Relaxed structures from a DFT study of a Si dangling bond (backed by two Si and one O) near the interface of SiO2 on Si(001)

They can include metastable forms and reference structures, such as a clean host or a free molecule. Learned potentials proposed many of the starting structures, and made any amorphous part.

A reaction's end (H7O86SSi166, net moment 1 μB), relaxed in r2SCAN:
260
Lattice="12.1738 0 0 0 12.1738 0 -0.3008 0.1299 29.8115" pbc="T T T"
O 5.976 6.068 0.098
Si 9.359 11.245 0.114
O 3.809 1.387 0.201
Si 2.462 8.952 0.393
Si 2.257 0.925 0.525
O 10.419 10.083 0.472
Si 4.488 5.552 0.636
Si 11.73 7.675 0.622
Si 7.115 10.562 0.626
Si 5.283 1.923 0.697
Si 11.91 3.904 0.718
Si 7.461 6.621 0.67
Si 9.562 3.282 0.883
O 9.886 0.3 1.011
Si 2.323 10.982 1.667
Si 3.521 7.342 1.812
Si 6.114 0.079 1.914
Si 1.117 2.432 1.938
Si 7.204 8.588 1.931
Si 10.911 9.426 1.916
Si 8.418 4.964 2.024
Si 12.107 5.864 1.967
Si 4.821 3.735 2.069
Si 9.665 1.394 2.212
Si 4.175 11.556 3.133
Si 1.769 6.636 3.245
Si 5.326 8.006 3.233
Si 0.519 10.412 3.152
Si 2.919 3.134 3.307
Si 9.045 9.088 3.322
Si 7.807 0.684 3.422
Si 11.587 1.779 3.439
Si 6.651 4.278 3.4
Si 10.255 5.549 3.373
Si 1.13 8.543 4.529
Si 3.549 1.212 4.55
Si 5.997 6.173 4.628
Si 4.755 9.801 4.618
Si 10.883 3.674 4.682
Si 2.368 4.913 4.71
Si 9.659 7.336 4.747
Si 8.448 10.957 4.657
Si -0.043 12.104 4.71
Si 7.211 2.475 4.779
Si 1.785 0.598 6.006
Si 5.337 1.823 6.007
Si 0.528 4.299 6.035
Si 4.209 5.517 6.023
Si 7.806 6.728 6.041
Si 11.529 7.963 6.005
Si 2.934 9.149 5.959
Si 6.601 10.361 5.997
Si 10.268 11.55 6.034
Si 9.074 3.062 6.066
Si 9.679 1.219 7.388
Si 1.148 2.444 7.353
Si 4.779 3.663 7.366
Si 8.432 4.893 7.391
Si -0.065 6.128 7.377
Si 3.578 7.344 7.356
Si 7.216 8.552 7.391
Si 10.888 9.748 7.402
Si 2.362 10.956 7.371
Si 5.994 12.185 7.366
Si 7.831 0.625 8.722
Si 11.507 1.844 8.734
Si 2.96 3.064 8.725
Si 6.607 4.252 8.736
Si 10.272 5.51 8.723
Si 1.769 6.718 8.727
Si 5.4 7.925 8.743
Si 0.536 10.38 8.748
Si 4.181 11.56 8.734
Si 9.054 9.136 8.754
Si 3.57 1.232 10.078
Si 7.239 2.444 10.101
Si 10.89 3.682 10.082
Si 2.373 4.887 10.09
Si 5.995 6.074 10.1
Si 9.652 7.294 10.109
Si 1.147 8.536 10.079
Si 4.801 9.748 10.095
Si 8.449 10.985 10.088
Si -0.06 12.213 10.112
Si 5.396 1.834 11.434
Si 0.553 4.277 11.439
Si 11.504 7.895 11.432
Si 2.973 9.129 11.432
Si 6.622 10.377 11.443
Si 10.271 11.615 11.448
Si 1.766 0.64 11.477
Si 9.067 3.082 11.456
Si 4.178 5.476 11.486
Si 7.828 6.655 11.466
Si 7.202 8.515 12.747
Si 10.887 9.743 12.726
Si 9.675 1.278 12.828
Si 1.163 2.484 12.836
Si 4.81 3.632 12.831
Si -0.039 6.079 12.817
Si 3.54 7.318 12.824
Si 2.396 10.952 12.782
Si 6.005 12.205 12.809
Si 8.457 4.856 12.892
Si 9.044 9.129 14.034
Si 5.383 7.945 14.125
Si 0.556 10.285 14.065
Si 7.811 0.709 14.162
Si 11.511 1.876 14.195
Si 3.006 3.028 14.218
Si 6.595 4.232 14.247
Si 10.352 5.465 14.204
Si 1.754 6.67 14.238
Si 4.201 11.56 14.181
Si 8.429 10.976 15.33
Si 9.73 7.384 15.429
Si -0.035 12.122 15.369
Si 5.983 6.161 15.484
Si 4.821 9.723 15.545
Si 3.543 1.173 15.588
Si 2.506 4.871 15.602
Si 1.101 8.516 15.555
Si 7.15 2.406 15.709
Si 10.935 3.65 15.658
Si 10.335 11.348 16.581
Si 7.962 6.545 16.652
Si 1.802 0.113 16.803
Si 2.873 9.35 16.825
Si 6.641 10.596 16.755
Si 8.895 3.473 16.892
Si 0.682 4.301 16.932
O 8.342 5.003 16.933
Si 11.295 8.402 16.86
Si 5.249 1.822 16.999
Si 4.303 5.597 17.012
O 10.778 9.905 17.192
H 6.157 11.957 17.2
O 2.382 10.835 17.29
O 0.416 5.762 17.608
H 4.8 4.391 17.744
S 10.088 0.612 18.103
O 7.889 7.288 18.103
O 7.184 9.851 18.107
O 1.329 0.76 18.217
O 0.997 3.332 18.208
O 3.113 8.467 18.199
O 11.357 7.817 18.386
H 8.822 0.323 18.458
O 8.999 3.2 18.504
Si 4.158 7.306 18.668
Si 11.706 6.316 18.842
Si 7.132 8.453 18.907
O 10.367 5.436 18.954
O 5.573 8.034 19.018
Si 1.536 2.095 19.09
Si 4.572 1.525 19.251
O 3.118 2.269 19.406
Si 9.593 4.195 19.632
O 4.401 12.146 19.767
O 3.686 6.702 20.125
O 5.612 2.271 20.248
O 0.378 6.296 20.199
O 7.886 8.681 20.313
O 0.686 1.943 20.453
O 10.652 3.372 20.495
O 8.409 4.794 20.523
H 2.216 11.051 20.466
O 6.021 5.731 20.87
Si 3.52 11.459 20.981
O 7.965 1.463 21.101
H 2.372 7.937 21.052
O 8.651 11.126 21.119
Si 11.457 2.188 21.21
O 10.538 0.85 21.261
Si 4.638 6.367 21.417
Si 6.546 2.086 21.556
Si 7.252 4.992 21.605
Si 8.13 9.662 21.581
O 4.269 10.175 21.626
Si 9.042 0.407 21.696
Si 0.516 6.926 21.678
O 1.713 8.006 21.751
O 11.312 7.66 22.078
O 3.34 0.391 22.155
O 6.784 3.554 22.192
O 4.968 7.732 22.201
O 3.916 5.266 22.35
O 6.728 9.768 22.357
O 9.233 9.098 22.594
Si 5.208 9.283 22.581
O 5.836 1.124 22.657
O 11.745 2.701 22.718
O 0.743 5.669 22.67
O 7.729 5.923 22.844
Si 4.299 1.163 23.197
O 3.845 2.707 23.178
O 9.929 4.62 23.195
O 8.924 0.461 23.312
Si 10.417 8.258 23.268
Si 3.811 4.249 23.607
Si 10.938 3.534 23.844
Si 8.94 5.696 23.896
Si 1.016 5.303 24.212
O 9.75 7.066 24.151
O 4.937 9.459 24.179
O 2.398 4.499 24.338
O 11.335 9.154 24.262
O 11.244 0.26 24.466
Si 9.781 0.933 24.593
O 4.199 0.453 24.655
O 10.002 2.529 24.692
O 4.998 4.528 24.681
O -0.162 4.326 24.762
O 1.648 12.02 24.947
O 1.071 6.668 25.059
O 4.798 7.072 25.118
O 8.396 5.12 25.293
Si 5.413 8.534 25.43
O 7.042 8.52 25.575
Si 0.178 12.192 25.605
Si 3.044 0.113 25.739
O 9.034 0.478 25.926
Si 4.927 5.644 25.855
Si 11.174 9.405 25.864
O 9.573 9.451 26.079
O 11.901 10.792 26.324
Si 1.089 7.389 26.502
O 2.247 8.521 26.491
O 0.283 1.357 26.556
Si 8.057 9.272 26.6
O 2.883 1.408 26.709
O 6.266 5.751 26.741
O 11.849 8.172 26.689
O 3.267 11.015 26.706
Si 7.73 5.07 26.755
O 3.655 5.299 26.771
O 7.434 10.753 26.817
O 4.802 9 26.86
O 7.43 3.545 27.18
Si 3.303 9.491 27.238
Si 8.249 12.096 27.198
Si 1.538 1.949 27.444
O 1.741 3.568 27.605
O 1.364 6.225 27.616
O 7.234 1.025 27.782
Si 2.463 5.025 27.816
O 8.712 5.854 27.784
O 8.162 8.457 27.991
Si 7.265 2.515 28.406
O 9.308 11.724 28.361
Si 8.729 7.153 28.787
O 3.009 9.393 28.829
O 1.262 1.222 28.869
H -0.166 4.269 29.12
O 5.877 2.63 29.246
H 6.034 10.472 29.192
O 8.552 2.791 29.339
O 3.154 5.151 29.278
O 10.261 7.425 29.313
O 0.666 8.458 29.803

A reaction's end (H7O86SSi166, net moment 1 μB), relaxed in r2SCAN:
260
Lattice="12.1738 0 0 0 12.1738 0 -0.3008 0.1299 29.8115" pbc="T T T"
O 5.979 6.072 0.093
Si 9.366 11.242 0.121
O 3.813 1.385 0.204
Si 2.47 8.952 0.404
Si 2.262 0.922 0.531
O 10.424 10.08 0.479
Si 4.49 5.555 0.629
Si 11.739 7.677 0.625
Si 7.12 10.563 0.627
Si 5.289 1.921 0.694
Si 11.913 3.905 0.718
Si 7.465 6.621 0.669
Si 9.566 3.281 0.887
O 9.892 0.297 1.019
Si 2.326 10.982 1.675
Si 3.526 7.34 1.818
Si 6.117 0.078 1.916
Si 1.119 2.433 1.937
Si 7.207 8.588 1.931
Si 10.917 9.424 1.922
Si 8.419 4.965 2.024
Si 12.11 5.864 1.969
Si 4.824 3.737 2.061
Si 9.668 1.394 2.216
Si 4.178 11.558 3.137
Si 1.771 6.638 3.248
Si 5.33 8.007 3.235
Si 0.521 10.415 3.157
Si 2.922 3.138 3.303
Si 9.046 9.089 3.325
Si 7.808 0.686 3.424
Si 11.59 1.783 3.441
Si 6.649 4.282 3.398
Si 10.255 5.553 3.372
Si 3.55 1.218 4.548
Si 1.131 8.546 4.531
Si 5.998 6.175 4.63
Si 4.755 9.802 4.619
Si 10.882 3.679 4.679
Si 2.369 4.914 4.709
Si 9.659 7.338 4.749
Si 8.446 10.959 4.658
Si -0.043 12.108 4.711
Si 7.208 2.479 4.776
Si 1.786 0.605 6.004
Si 5.335 1.83 6.005
Si 0.526 4.304 6.031
Si 4.207 5.523 6.024
Si 7.808 6.73 6.045
Si 11.529 7.967 6.007
Si 2.934 9.152 5.961
Si 6.599 10.364 5.999
Si 10.266 11.555 6.032
Si 9.071 3.069 6.062
Si 1.146 2.452 7.348
Si 9.673 1.225 7.381
Si 4.78 3.671 7.364
Si 8.436 4.898 7.396
Si -0.066 6.131 7.377
Si 3.571 7.347 7.362
Si 7.212 8.554 7.392
Si 10.885 9.754 7.401
Si 2.361 10.962 7.367
Si 5.987 12.19 7.364
Si 7.825 0.632 8.715
Si 11.5 1.853 8.722
Si 2.958 3.074 8.718
Si 6.607 4.263 8.735
Si 10.277 5.516 8.73
Si 1.76 6.72 8.734
Si 5.394 7.928 8.745
Si 0.535 10.39 8.743
Si 4.174 11.57 8.734
Si 9.049 9.143 8.752
Si -0.071 0.052 10.098
Si 3.556 1.247 10.074
Si 7.234 2.45 10.093
Si 10.902 3.684 10.084
Si 2.38 4.889 10.096
Si 5.995 6.081 10.108
Si 9.648 7.304 10.111
Si 1.128 8.543 10.075
Si 4.79 9.754 10.091
Si 8.439 10.993 10.082
Si 5.387 1.846 11.421
Si 9.066 3.089 11.44
Si 0.571 4.267 11.45
Si 11.485 7.922 11.442
Si 2.958 9.126 11.418
Si 6.61 10.385 11.435
Si 10.264 11.627 11.435
Si 1.744 0.658 11.47
Si 4.186 5.478 11.501
Si 7.824 6.677 11.473
Si 10.841 9.77 12.744
Si 2.345 10.951 12.74
Si 9.677 1.29 12.809
Si -0.024 6.09 12.787
Si 3.546 7.33 12.824
Si 7.195 8.538 12.759
Si 5.977 12.215 12.786
Si 1.178 2.482 12.884
Si 4.825 3.624 12.853
Si 8.459 4.861 12.874
Si 7.803 0.719 14.106
Si 5.38 7.971 14.136
Si 8.995 9.197 14.085
Si 0.522 10.311 14.059
Si 4.139 11.548 14.115
Si 11.486 1.895 14.213
Si 6.621 4.246 14.248
Si 10.361 5.487 14.152
Si 1.758 6.667 14.219
Si 3.049 3.004 14.276
Si 9.736 7.389 15.366
Si 8.338 11.049 15.41
Si -0.078 12.137 15.39
Si 5.987 6.165 15.475
Si 1.089 8.516 15.511
Si 4.785 9.773 15.525
Si 3.583 1.098 15.614
Si 10.908 3.713 15.64
Si 2.506 4.876 15.601
Si 7.309 2.199 15.938
Si 7.945 6.696 16.615
Si 10.29 11.379 16.635
H 8.319 1.3 16.719
Si 1.782 0.086 16.8
Si 11.292 8.394 16.81
Si 2.849 9.332 16.794
Si 6.41 10.942 16.778
Si 8.879 3.695 16.935
Si 0.679 4.301 16.932
Si 5.499 1.031 17.013
Si 4.319 5.561 17.008
O 10.762 9.893 17.106
O 8.326 5.209 17.171
O 2.324 10.795 17.296
O 0.409 5.747 17.627
H 4.817 4.335 17.703
O 7.867 7.774 17.836
O 3.092 8.414 18.145
O 1.307 0.722 18.225
O 1.033 3.307 18.18
O 6.809 10.222 18.209
O 11.391 7.851 18.349
S 10.021 0.323 18.412
O 9.173 3.253 18.476
Si 4.16 7.289 18.65
Si 7.019 8.734 18.812
Si 11.757 6.374 18.863
H 11.141 11.964 18.938
O 5.561 8.051 18.963
Si 1.583 2.07 19.059
O 10.409 5.536 19.101
Si 4.598 1.339 19.22
O 3.191 2.193 19.27
Si 9.678 4.219 19.672
O 4.312 12.018 19.827
O 3.717 6.716 20.126
O 5.632 2.129 20.191
O 0.506 6.414 20.169
O 7.833 8.861 20.198
O 0.771 1.955 20.458
O 10.757 3.405 20.518
O 8.432 4.71 20.541
H 2.115 11.008 20.608
O 6.068 5.744 20.828
O 8.013 1.502 21.113
H 2.414 8.084 21.147
Si 3.446 11.393 21.071
Si 11.548 2.214 21.234
O 8.709 11.165 21.217
O 10.604 0.889 21.288
Si 4.684 6.361 21.398
Si 6.548 2.042 21.522
Si 7.253 4.953 21.585
Si 8.112 9.705 21.553
Si 9.095 0.466 21.723
Si 0.576 6.976 21.678
O 4.19 10.1 21.695
O 1.75 8.073 21.843
O 6.701 3.532 22.136
O 11.337 7.656 22.051
O 3.331 0.355 22.222
O 5.023 7.702 22.22
O 3.979 5.238 22.318
O 6.707 9.804 22.334
O 9.184 8.999 22.512
O 5.854 1.077 22.634
O 0.799 5.69 22.635
Si 5.215 9.258 22.606
O 11.831 2.715 22.747
O 7.736 5.853 22.843
Si 4.332 1.139 23.214
O 3.89 2.687 23.176
O 9.958 4.581 23.201
Si 10.399 8.233 23.22
O 8.97 0.57 23.336
Si 3.867 4.235 23.583
Si 11.012 3.549 23.869
Si 8.958 5.657 23.887
O 9.762 7.036 24.116
Si 1.085 5.333 24.177
O 11.289 9.162 24.212
O 4.966 9.437 24.205
O 2.449 4.5 24.301
O 11.288 0.252 24.457
Si 9.847 0.965 24.623
O 4.251 0.456 24.687
O 5.043 4.521 24.667
O 10.122 2.549 24.768
O -0.104 4.389 24.756
O 1.175 6.704 25.01
O 1.699 12 24.96
O 4.799 7.058 25.142
O 8.426 5.103 25.298
Si 5.432 8.512 25.456
O 7.06 8.497 25.594
Si 0.219 12.168 25.597
Si 11.182 9.386 25.823
Si 3.088 12.284 25.76
O 9.09 0.486 25.943
Si 4.949 5.62 25.854
O 9.59 9.428 26.084
O -0.245 10.76 26.291
Si 1.131 7.393 26.468
O 2.268 8.543 26.508
O 0.312 1.329 26.555
O 11.871 8.143 26.623
Si 8.075 9.266 26.607
O 2.909 1.408 26.724
O 6.288 5.742 26.739
O 3.316 11.02 26.736
Si 7.754 5.065 26.757
O 3.684 5.242 26.766
O 7.463 10.756 26.798
O 4.828 8.986 26.887
O 7.451 3.541 27.185
Si 8.278 12.096 27.195
Si 3.333 9.494 27.261
Si 1.554 1.936 27.45
O 1.744 3.556 27.611
O 1.39 6.215 27.572
O 7.253 1.02 27.773
Si 2.476 5.011 27.803
O 8.727 5.861 27.784
O 8.172 8.468 28.008
Si 7.277 2.507 28.405
O 9.32 11.718 28.369
Si 8.74 7.156 28.791
O 3.032 9.394 28.85
O 1.268 1.211 28.874
H -0.164 4.274 29.12
O 5.885 2.617 29.24
H 6.043 10.475 29.189
O 8.559 2.781 29.346
O 3.154 5.162 29.27
O 10.272 7.427 29.314
O 0.676 8.458 29.805

A reaction's end (H7O86SSi166, net moment 1 μB), relaxed in r2SCAN:
260
Lattice="12.1738 0 0 0 12.1738 0 -0.3008 0.1299 29.8115" pbc="T T T"
O 5.978 6.066 0.097
Si 9.362 11.235 0.128
O 3.811 1.38 0.207
Si 2.468 8.947 0.404
Si 2.26 0.916 0.533
O 10.42 10.072 0.484
Si 4.489 5.548 0.633
Si 11.738 7.67 0.629
Si 7.117 10.556 0.632
Si 5.286 1.915 0.698
Si 11.91 3.899 0.722
Si 7.463 6.616 0.674
Si 9.564 3.274 0.891
O 9.889 0.289 1.025
Si 2.324 10.976 1.677
Si 3.523 7.334 1.819
Si 6.114 0.072 1.92
Si 1.116 2.426 1.941
Si 7.204 8.582 1.936
Si 10.915 9.417 1.927
Si 8.416 4.958 2.028
Si 12.108 5.857 1.972
Si 4.821 3.731 2.066
Si 9.665 1.388 2.221
Si 4.175 11.551 3.14
Si 5.326 8 3.239
Si 0.519 10.409 3.16
Si 2.919 3.131 3.307
Si 1.769 6.631 3.25
Si 9.044 9.082 3.33
Si 7.805 0.68 3.429
Si 11.587 1.776 3.445
Si 6.646 4.275 3.402
Si 10.253 5.546 3.376
Si 1.128 8.538 4.535
Si 3.546 1.21 4.553
Si 5.995 6.168 4.635
Si 4.751 9.795 4.623
Si 10.879 3.671 4.684
Si 2.366 4.907 4.713
Si 8.443 10.952 4.663
Si -0.046 12.101 4.715
Si 7.205 2.472 4.781
Si 9.656 7.33 4.753
Si 1.782 0.598 6.009
Si 5.332 1.822 6.01
Si 0.522 4.297 6.035
Si 4.203 5.515 6.028
Si 7.804 6.722 6.049
Si 11.526 7.959 6.011
Si 2.931 9.144 5.965
Si 6.595 10.356 6.003
Si 10.263 11.546 6.037
Si 9.067 3.061 6.067
Si 9.67 1.217 7.386
Si 1.143 2.445 7.353
Si 4.776 3.663 7.37
Si 8.431 4.89 7.4
Si -0.07 6.123 7.381
Si 3.567 7.338 7.366
Si 7.209 8.546 7.396
Si 10.882 9.745 7.406
Si 2.357 10.954 7.372
Si 5.983 12.182 7.368
Si 7.822 0.623 8.718
Si 11.496 1.845 8.727
Si 2.954 3.066 8.723
Si 6.603 4.255 8.742
Si 10.272 5.508 8.735
Si 1.756 6.711 8.738
Si 5.391 7.918 8.748
Si 0.531 10.38 8.748
Si 4.17 11.561 8.738
Si 9.046 9.133 8.757
Si -0.074 0.043 10.102
Si 3.552 1.238 10.08
Si 7.23 2.441 10.097
Si 10.897 3.677 10.09
Si 2.376 4.882 10.101
Si 5.991 6.073 10.115
Si 9.643 7.293 10.117
Si 1.123 8.532 10.081
Si 4.786 9.743 10.092
Si 8.436 10.984 10.086
Si 5.384 1.836 11.426
Si 9.061 3.08 11.445
Si 11.479 7.91 11.448
Si 2.955 9.115 11.421
Si 6.607 10.373 11.435
Si 10.261 11.618 11.439
Si 1.74 0.65 11.475
Si 0.567 4.259 11.455
Si 4.181 5.47 11.507
Si 7.821 6.665 11.483
Si 10.836 9.76 12.748
Si 2.344 10.94 12.741
Si 9.672 1.281 12.813
Si -0.03 6.079 12.797
Si 3.54 7.322 12.831
Si 7.192 8.531 12.765
Si 5.975 12.201 12.786
Si 1.171 2.474 12.889
Si 4.82 3.616 12.854
Si 8.452 4.848 12.884
Si 7.797 0.708 14.109
Si 5.376 7.964 14.142
Si 8.992 9.192 14.093
Si 0.522 10.294 14.057
Si 4.138 11.537 14.117
Si 11.479 1.888 14.222
Si 10.356 5.47 14.162
Si 1.752 6.661 14.229
Si 3.045 2.997 14.276
Si 6.613 4.226 14.26
Si 9.732 7.377 15.366
Si 8.343 11.047 15.422
Si -0.069 12.123 15.38
Si 5.983 6.156 15.476
Si 1.079 8.511 15.525
Si 4.782 9.765 15.533
Si 3.578 1.09 15.61
Si 2.505 4.866 15.605
Si 10.902 3.7 15.661
Si 7.269 2.235 15.897
Si 7.94 6.688 16.614
Si 10.309 11.37 16.629
H 8.3 1.341 16.665
Si 1.783 0.081 16.799
Si 11.275 8.384 16.822
Si 2.842 9.33 16.802
Si 6.41 10.942 16.781
Si 8.861 3.684 16.947
Si 0.68 4.297 16.943
Si 5.496 1.035 17.005
Si 4.317 5.556 17.011
O 10.715 9.872 17.117
O 8.323 5.206 17.178
O 2.327 10.795 17.305
O 0.419 5.752 17.625
H 4.815 4.333 17.71
O 7.858 7.772 17.83
O 1.304 0.737 18.209
O 1.035 3.318 18.203
O 3.082 8.408 18.151
O 6.826 10.23 18.218
S 10.285 0.479 18.307
O 11.371 7.834 18.358
O 9.114 3.241 18.497
H 8.991 0.328 18.64
Si 4.156 7.287 18.651
Si 7.017 8.732 18.81
Si 11.754 6.359 18.863
O 5.554 8.062 18.958
Si 1.582 2.068 19.066
O 10.418 5.498 19.082
Si 4.6 1.337 19.218
O 3.192 2.187 19.28
Si 9.666 4.204 19.677
O 4.322 12.014 19.824
O 3.719 6.713 20.128
O 5.644 2.121 20.185
O 0.495 6.401 20.174
O 7.832 8.848 20.198
O 0.772 1.946 20.465
O 10.738 3.371 20.511
O 8.445 4.731 20.56
H 2.121 11.005 20.597
O 6.066 5.737 20.833
O 8.019 1.49 21.119
H 2.4 8.077 21.141
Si 3.449 11.39 21.066
Si 11.545 2.195 21.235
O 8.699 11.165 21.176
O 10.6 0.874 21.319
Si 4.683 6.359 21.401
Si 6.552 2.036 21.521
Si 8.113 9.702 21.544
Si 7.252 4.953 21.594
Si 9.094 0.446 21.738
Si 0.569 6.962 21.684
O 4.194 10.099 21.695
O 1.75 8.051 21.849
O 6.709 3.525 22.134
O 11.331 7.648 22.056
O 3.332 0.354 22.215
O 5.029 7.702 22.219
O 3.974 5.24 22.324
O 6.712 9.804 22.33
O 9.195 9.019 22.509
O 5.853 1.074 22.632
O 0.786 5.676 22.642
Si 5.22 9.258 22.605
O 11.831 2.719 22.741
O 7.722 5.85 22.859
Si 4.329 1.137 23.21
O 3.89 2.685 23.171
O 9.959 4.591 23.201
Si 10.398 8.237 23.221
O 8.952 0.518 23.349
Si 3.861 4.231 23.585
Si 11.002 3.544 23.861
Si 8.954 5.66 23.893
O 9.746 7.047 24.117
Si 1.075 5.318 24.183
O 11.291 9.16 24.216
O 4.972 9.435 24.204
O 2.442 4.49 24.303
O 11.283 0.249 24.46
Si 9.836 0.95 24.623
O 4.247 0.453 24.683
O 10.096 2.538 24.738
O 5.037 4.516 24.669
O -0.113 4.371 24.762
O 1.163 6.69 25.017
O 1.694 12 24.958
O 4.801 7.055 25.14
O 8.433 5.101 25.306
Si 5.434 8.508 25.456
O 7.061 8.493 25.597
Si 0.216 12.167 25.599
Si 11.183 9.384 25.827
Si 3.084 12.28 25.758
Si 4.947 5.617 25.855
O 9.091 0.487 25.955
O 9.59 9.427 26.088
O -0.246 10.759 26.294
Si 1.127 7.386 26.472
O 2.267 8.533 26.505
O 0.31 1.328 26.556
O 11.87 8.141 26.628
Si 8.075 9.262 26.61
O 2.907 1.401 26.725
O 6.287 5.736 26.739
O 3.312 11.013 26.729
Si 7.753 5.06 26.762
O 3.681 5.244 26.767
O 7.462 10.752 26.801
O 4.826 8.981 26.886
O 7.449 3.536 27.189
Si 8.275 12.092 27.203
Si 3.33 9.488 27.258
Si 1.553 1.932 27.451
O 1.745 3.552 27.612
O 1.387 6.211 27.578
O 7.249 1.015 27.778
Si 2.476 5.007 27.806
O 8.723 5.855 27.792
O 8.172 8.463 28.011
Si 7.275 2.502 28.41
O 9.317 11.711 28.376
Si 8.738 7.152 28.797
O 3.026 9.389 28.847
O 1.267 1.207 28.875
H -0.166 4.266 29.124
O 5.883 2.613 29.245
H 6.041 10.468 29.193
O 8.556 2.775 29.35
O 3.155 5.155 29.272
O 10.271 7.422 29.318
O 0.674 8.452 29.808
